Relaxed structures: P4/mmm Ba2Nb5O9(001) on I-4 ZnGa2Te4(100)

4 cells of Ba2Nb5O9(001) on 1 of ZnGa2Te4(100), with [110] along [010]; the film is strained by +1.4% and +0.3% in the plane and −0.4% along its normal. The learned potential PET-MAD placed the film on the substrate, for up to three pairs of terminations. DFT then relaxed up to 6 Å on each side of the interface, with the rest of the substrate held and the rest of the film rigid, and the same atoms of each slab alone.

The interface (8 Ba, 16 Ga, 20 Nb, 36 O, 32 Te and 8 Zn atoms), relaxed in r2SCAN+rVV10:
120
Lattice="5.9775 0 0 0 11.8225 0 0 0 50.4" pbc="T T F"
Te 4.536 7.309 6.73
Te 1.435 10.416 6.818
Ga 5.94 8.798 8.236
Zn 3.367 6.391 8.753
Ga 2.614 11.374 8.82
Te 1.415 1.615 9.823
Te 4.578 4.334 9.844
Te 1.5 7.566 10.084
Te 4.485 10.184 10.08
Zn 0.006 0.038 11.466
Ga 3.004 2.971 11.463
Ga 0.007 5.898 11.455
Te 4.397 7.489 12.854
Te 1.596 10.245 12.87
Te 1.393 4.334 13.041
Te 4.569 1.577 13.057
Ga 2.989 0 14.45
Zn 2.989 5.911 14.45
Ga 0 8.867 14.45
Te 1.409 1.577 15.843
Te 4.585 4.334 15.858
Te 1.58 7.489 16.046
Te 4.381 10.245 16.03
Zn 0 0 17.439
Ga 2.989 2.956 17.439
Ga 0 5.911 17.439
Te 4.397 7.489 18.831
Te 1.596 10.245 18.847
Te 4.569 1.577 19.035
Te 1.393 4.334 19.019
Ga 2.989 0 20.427
Zn 2.989 5.911 20.427
Ga 0 8.867 20.427
Te 1.409 1.577 21.82
Te 4.585 4.334 21.836
Te 1.58 7.489 22.023
Te 4.381 10.245 22.008
Zn 0 0 23.416
Ga 2.989 2.956 23.416
Ga 0 5.911 23.416
Te 4.397 7.489 24.809
Te 1.596 10.245 24.825
Te 4.569 1.577 25.012
Te 1.393 4.334 24.996
Ga 0.062 8.79 26.407
Ga 3.008 11.775 26.366
Zn 2.957 5.935 26.487
Te 1.523 1.682 27.645
Te 4.683 4.533 27.9
Te 4.391 10.171 27.972
Te 1.492 7.468 28.112
Zn 5.699 0.374 28.841
Ga 3.035 3.116 29.297
Ga 5.498 6.354 29.861
Te 4.353 1.323 30.793
Te 1.472 4.477 30.824
Ba 0.579 2.271 33.329
Ba 3.597 5.199 33.352
Ba 0.532 8.075 33.374
O 0.415 11.058 33.55
Ba 3.498 11.087 33.457
O 3.262 2.414 33.632
O 0.262 5.366 33.642
O 3.298 8.258 33.565
O 4.918 0.809 35.422
Nb 0.505 11.12 35.435
O 1.955 0.747 35.457
Nb 3.516 2.254 35.46
O 4.96 3.711 35.501
O 1.92 3.812 35.529
Nb 0.524 5.197 35.486
O 1.938 6.692 35.478
O 4.886 6.776 35.508
Nb 3.481 8.171 35.46
O 4.913 9.639 35.466
O 1.915 9.684 35.511
O 0.387 11.162 37.438
O 3.382 2.279 37.452
O 0.372 5.28 37.462
O 3.373 8.217 37.451
Ba 0.455 2.264 37.553
Ba 3.445 5.24 37.556
Ba 0.44 8.197 37.55
Ba 3.429 11.137 37.558
O 4.894 0.812 39.449
O 1.905 3.768 39.449
O 4.894 6.724 39.449
O 1.905 9.679 39.449
O 1.906 0.812 39.451
O 4.895 3.767 39.451
O 1.906 6.723 39.451
O 4.895 9.678 39.451
Nb 3.401 2.29 39.569
Nb 0.413 5.245 39.569
Nb 3.401 8.201 39.569
Nb 0.413 11.157 39.569
O 0.412 2.288 41.515
O 3.401 5.244 41.515
O 0.412 8.2 41.515
O 3.401 11.155 41.515
Nb 1.906 0.812 41.616
Nb 4.9 0.809 41.613
Nb 1.911 3.764 41.613
Nb 4.894 3.768 41.616
Nb 1.906 6.724 41.616
Nb 4.9 6.72 41.613
Nb 1.911 9.676 41.613
Nb 4.894 9.679 41.616
Nb 3.405 2.297 43.543
Nb 0.417 5.253 43.543
Nb 3.405 8.208 43.543
Nb 0.417 11.164 43.543
O 1.905 0.814 43.662
O 4.898 0.816 43.661
O 1.909 3.771 43.661
O 4.894 3.77 43.662
O 1.905 6.725 43.662
O 4.898 6.727 43.661
O 1.909 9.682 43.661
O 4.894 9.681 43.662

The strained slab of P4/mmm Ba2Nb5O9(001) alone (8 Ba, 20 Nb and 36 O atoms), relaxed in r2SCAN+rVV10:
64
Lattice="5.9775 0 0 0 11.8225 0 0 0 24" pbc="T T F"
O 3.396 2.277 6.945
O 0.407 5.232 6.945
O 3.396 8.188 6.945
O 0.407 11.144 6.945
Ba 0.414 2.282 7.07
Ba 3.403 5.238 7.07
Ba 0.414 8.193 7.07
Ba 3.403 11.149 7.07
O 1.905 0.801 8.874
O 4.895 0.803 8.874
Nb 3.401 2.281 8.886
O 1.906 3.758 8.874
O 4.893 3.757 8.874
Nb 0.412 5.236 8.886
O 1.905 6.713 8.874
O 4.895 6.714 8.874
Nb 3.401 8.192 8.886
O 1.906 9.669 8.874
O 4.893 9.668 8.874
Nb 0.412 11.148 8.886
O 3.399 2.28 10.856
O 0.41 5.235 10.856
O 3.399 8.191 10.856
O 0.41 11.146 10.856
Ba 0.412 2.28 11.021
Ba 3.401 5.236 11.021
Ba 0.412 8.191 11.021
Ba 3.401 11.147 11.021
O 1.905 0.802 12.871
O 4.894 0.802 12.869
O 1.905 3.758 12.869
O 4.894 3.757 12.871
O 1.905 6.713 12.871
O 4.894 6.714 12.869
O 1.905 9.669 12.869
O 4.894 9.668 12.871
Nb 3.401 2.28 12.989
Nb 0.412 5.235 12.989
Nb 3.401 8.191 12.989
Nb 0.412 11.147 12.989
O 0.412 2.278 14.935
O 3.4 5.234 14.935
O 0.412 8.19 14.935
O 3.4 11.145 14.935
Nb 1.905 0.802 15.036
Nb 4.899 0.799 15.033
Nb 1.91 3.754 15.033
Nb 4.894 3.758 15.036
Nb 1.905 6.714 15.036
Nb 4.899 6.71 15.033
Nb 1.91 9.666 15.033
Nb 4.894 9.669 15.036
Nb 3.405 2.287 16.963
Nb 0.416 5.243 16.963
Nb 3.405 8.198 16.963
Nb 0.416 11.154 16.963
O 1.905 0.804 17.082
O 4.897 0.806 17.081
O 1.909 3.761 17.081
O 4.893 3.76 17.082
O 1.905 6.715 17.082
O 4.897 6.717 17.081
O 1.909 9.672 17.081
O 4.893 9.671 17.082

The strained slab of P4/mmm Ba2Nb5O9(001) alone (8 Ba, 20 Nb and 36 O atoms), relaxed in r2SCAN+rVV10:
64
Lattice="5.9775 0 0 0 11.8225 0 0 0 24" pbc="T T F"
O 2.952 0.024 6.951
O 5.94 0.024 6.951
O 2.952 2.98 6.951
O 5.94 2.979 6.951
O 2.952 5.934 6.951
O 5.94 5.935 6.951
O 2.952 8.891 6.951
O 5.94 8.891 6.951
Nb 4.445 1.505 7.054
Nb 1.456 4.46 7.055
Nb 4.445 7.416 7.055
Nb 1.456 10.372 7.054
Nb 2.951 0.025 8.994
Nb 5.942 0.023 8.994
Nb 2.953 2.979 8.994
Nb 5.939 2.98 8.994
Nb 2.951 5.936 8.994
Nb 5.942 5.935 8.994
Nb 2.953 8.89 8.994
Nb 5.939 8.892 8.994
O 1.457 1.502 9.064
O 4.446 4.458 9.064
O 1.457 7.414 9.065
O 4.446 10.369 9.065
Nb 4.445 1.502 11.004
Nb 1.456 4.458 11.004
Nb 4.445 7.413 11.004
Nb 1.456 10.369 11.004
O 2.952 0.024 11.139
O 5.94 0.025 11.139
O 2.952 2.98 11.139
O 5.94 2.979 11.139
O 2.952 5.935 11.139
O 5.94 5.936 11.139
O 2.952 8.892 11.139
O 5.94 8.891 11.139
Ba 1.46 1.505 12.992
Ba 4.449 4.461 12.992
Ba 1.46 7.417 12.992
Ba 4.449 10.372 12.992
O 4.441 1.499 13.143
O 1.452 4.455 13.143
O 4.441 7.41 13.143
O 1.452 10.366 13.143
O 2.949 0.022 15.125
O 5.941 0.026 15.125
Nb 4.446 1.503 15.111
O 2.953 2.982 15.125
O 5.938 2.978 15.125
Nb 1.457 4.459 15.111
O 2.949 5.933 15.125
O 5.941 5.938 15.125
Nb 4.446 7.414 15.111
O 2.953 8.893 15.125
O 5.938 8.889 15.125
Nb 1.457 10.37 15.111
Ba 1.466 1.505 16.924
Ba 4.455 4.461 16.924
Ba 1.466 7.417 16.924
Ba 4.455 10.372 16.924
O 4.434 1.495 17.076
O 1.446 4.451 17.076
O 4.434 7.406 17.076
O 1.446 10.362 17.076
